Relaxed structures: Fm-3m NaCl(110) on P63/mmc InGaO3(11-20)

3 cells of NaCl(110) on 1 of InGaO3(11-20), with [001] along [1-100]; the film is strained by +3.6% and +2.1% in the plane and −1.8% along its normal. The learned potential PET-MAD placed the film on the substrate, for up to three pairs of terminations. DFT then relaxed up to 6 Å on each side of the interface, with the rest of the substrate held and the rest of the film rigid, and the same atoms of each slab alone.

The interface (30 Cl, 22 Ga, 22 In, 30 Na and 66 O atoms), relaxed in r2SCAN+rVV10:
170
Lattice="5.753 0 0 0 12.0271 0 0 0 50.4" pbc="T T F"
O 4.141 1.071 7.138
O 3.847 4.84 7.09
O 1.613 7.084 7.138
O 1.907 10.853 7.094
O 0.245 3.335 7.197
O 5.511 9.346 7.195
In 0.028 5.654 7.295
In 5.726 11.667 7.294
Ga 4.187 2.96 7.371
Ga 1.568 8.974 7.37
In 2.872 0.064 8.714
O 0.965 1.006 8.734
In 2.881 6.08 8.713
O 4.788 7.021 8.734
O 2.98 2.9 8.839
Ga 1.085 2.981 8.826
O 2.774 8.911 8.839
Ga 4.669 8.995 8.824
O 1.109 4.961 8.999
O 4.646 10.973 8.998
In 5.741 0.053 10.505
O 3.823 1.057 10.509
O 0.05 2.939 10.46
Ga 3.882 3.018 10.52
O 3.876 4.973 10.455
In 0.012 6.068 10.505
O 1.93 7.071 10.509
Ga 1.872 9.032 10.52
O 5.703 8.95 10.459
O 1.877 10.986 10.455
In 2.877 0 12.142
O 0.959 1.052 12.142
Ga 0.959 3.007 12.142
O 2.877 3.007 12.142
O 0.959 4.962 12.142
In 2.877 6.014 12.142
O 4.794 7.065 12.142
O 2.877 9.02 12.142
Ga 4.794 9.02 12.142
O 4.794 10.976 12.142
In 0 0 13.803
O 3.835 1.052 13.803
O 0 3.007 13.803
Ga 3.835 3.007 13.803
O 3.835 4.962 13.803
In 0 6.014 13.803
O 1.918 7.065 13.803
O 0 9.02 13.803
Ga 1.918 9.02 13.803
O 1.918 10.976 13.803
In 2.877 0 15.463
O 0.959 1.052 15.463
Ga 0.959 3.007 15.463
O 2.877 3.007 15.463
O 0.959 4.962 15.463
In 2.877 6.014 15.463
O 4.794 7.065 15.463
O 2.877 9.02 15.463
Ga 4.794 9.02 15.463
O 4.794 10.976 15.463
In 0 0 17.124
O 3.835 1.052 17.124
O 0 3.007 17.124
Ga 3.835 3.007 17.124
O 3.835 4.962 17.124
In 0 6.014 17.124
O 1.918 7.065 17.124
O 0 9.02 17.124
Ga 1.918 9.02 17.124
O 1.918 10.976 17.124
In 2.877 0 18.785
O 0.959 1.052 18.785
Ga 0.959 3.007 18.785
O 2.877 3.007 18.785
O 0.959 4.962 18.785
In 2.877 6.014 18.785
O 4.794 7.065 18.785
O 2.877 9.02 18.785
Ga 4.794 9.02 18.785
O 4.794 10.976 18.785
Ga 3.872 2.987 20.387
O 0.026 3.074 20.437
O 3.823 4.965 20.419
In 5.74 5.976 20.422
Ga 1.878 9.016 20.436
O 1.928 10.958 20.413
In 0.007 11.961 20.438
O 3.874 1.029 20.477
O 1.882 7.07 20.461
O 5.689 9.092 20.495
O 1.097 1.055 21.93
Ga 1.054 3.031 22.048
O 2.937 3.098 22.025
O 4.704 7.046 22
Ga 4.667 9.035 22.141
O 2.776 9.114 22.125
O 0.955 5.003 22.172
In 2.865 5.99 22.16
In 2.873 11.927 22.193
O 4.808 11.035 22.261
Ga 4.103 3.054 23.497
O 0.151 2.737 23.628
In 0.057 0.417 23.67
In 0.016 6.254 23.674
Ga 1.56 9.069 23.696
O 1.668 10.966 23.75
O 3.981 4.916 23.793
O 1.946 7.168 23.805
O 5.457 8.714 23.811
O 3.769 1.203 23.863
Na 3.052 5.622 25.713
Na 4.407 9.118 25.883
Na 3.184 0.827 25.983
Cl 0.405 5.341 26.059
Cl 0.463 0.855 26.174
Cl 1.485 9.106 26.241
Na 0.548 3.122 27.748
Cl 3.42 3.114 27.654
Cl 3.775 7.137 27.914
Na 0.876 7.142 28.028
Cl 3.79 11.067 27.953
Na 0.904 11.044 28.061
Na 3.636 5.057 29.748
Cl 0.773 1.127 29.821
Na 3.648 1.135 29.772
Cl 0.761 5.061 29.81
Cl 0.798 9.092 29.917
Na 3.671 9.093 29.855
Na 0.771 3.089 31.77
Cl 3.648 3.089 31.77
Na 0.771 7.098 31.77
Cl 3.648 7.098 31.77
Na 0.771 11.107 31.77
Cl 3.648 11.107 31.77
Cl 0.771 1.085 33.698
Na 3.648 1.085 33.698
Cl 0.771 5.094 33.698
Na 3.648 5.094 33.698
Cl 0.771 9.103 33.698
Na 3.648 9.103 33.698
Na 0.771 3.089 35.626
Cl 3.648 3.089 35.626
Na 0.771 7.098 35.626
Cl 3.648 7.098 35.626
Na 0.771 11.107 35.626
Cl 3.648 11.107 35.626
Cl 0.771 1.085 37.553
Na 3.648 1.085 37.553
Cl 0.771 5.094 37.553
Na 3.648 5.094 37.553
Cl 0.771 9.103 37.553
Na 3.648 9.103 37.553
Na 0.767 3.09 39.451
Cl 3.649 3.089 39.493
Na 0.767 7.099 39.451
Cl 3.649 7.098 39.493
Na 0.767 11.108 39.451
Cl 3.649 11.107 39.493
Cl 0.772 1.086 41.4
Cl 0.772 5.095 41.4
Cl 0.772 9.104 41.4
Na 3.656 1.087 41.486
Na 3.656 5.096 41.486
Na 3.656 9.105 41.486
Na 0.774 3.088 43.158
Na 0.774 7.097 43.158
Na 0.774 11.106 43.158
Cl 3.652 3.09 43.343
Cl 3.652 7.099 43.343
Cl 3.652 11.108 43.343

The strained slab of Fm-3m NaCl(110) alone (30 Cl and 30 Na atoms), relaxed in r2SCAN+rVV10:
60
Lattice="5.753 0 0 0 12.0271 0 0 0 30.72" pbc="T T F"
Cl 0.756 1.084 6.679
Cl 0.756 5.093 6.679
Cl 0.756 9.102 6.679
Na 3.63 1.085 6.861
Na 3.63 5.094 6.861
Na 3.63 9.103 6.861
Na 0.757 3.09 8.536
Na 0.757 7.099 8.536
Na 0.757 11.108 8.536
Cl 3.631 3.091 8.622
Cl 3.631 7.1 8.622
Cl 3.631 11.109 8.622
Cl 0.755 1.085 10.53
Cl 0.755 5.094 10.53
Cl 0.755 9.103 10.53
Na 3.633 1.086 10.568
Na 3.633 5.095 10.568
Na 3.633 9.104 10.568
Na 0.756 3.09 12.468
Cl 3.633 3.09 12.468
Na 0.756 7.099 12.468
Cl 3.633 7.099 12.468
Na 0.756 11.108 12.468
Cl 3.633 11.108 12.468
Cl 0.756 1.085 14.396
Na 3.633 1.085 14.396
Cl 0.756 5.094 14.396
Na 3.633 5.094 14.396
Cl 0.756 9.104 14.396
Na 3.633 9.104 14.396
Na 0.756 3.09 16.323
Cl 3.633 3.09 16.323
Na 0.756 7.099 16.323
Cl 3.633 7.099 16.323
Na 0.756 11.108 16.323
Cl 3.633 11.108 16.323
Cl 0.756 1.085 18.251
Na 3.633 1.085 18.251
Cl 0.756 5.094 18.251
Na 3.633 5.094 18.251
Cl 0.756 9.104 18.251
Na 3.633 9.104 18.251
Na 0.752 3.09 20.148
Na 0.752 7.099 20.148
Na 0.752 11.108 20.148
Cl 3.634 3.089 20.191
Cl 3.634 7.098 20.191
Cl 3.634 11.107 20.191
Cl 0.757 1.087 22.098
Cl 0.757 5.096 22.098
Cl 0.757 9.105 22.098
Na 3.641 1.088 22.184
Na 3.641 5.097 22.184
Na 3.641 9.106 22.184
Na 0.759 3.089 23.856
Na 0.759 7.098 23.856
Na 0.759 11.107 23.856
Cl 3.637 3.09 24.041
Cl 3.637 7.099 24.041
Cl 3.637 11.108 24.041
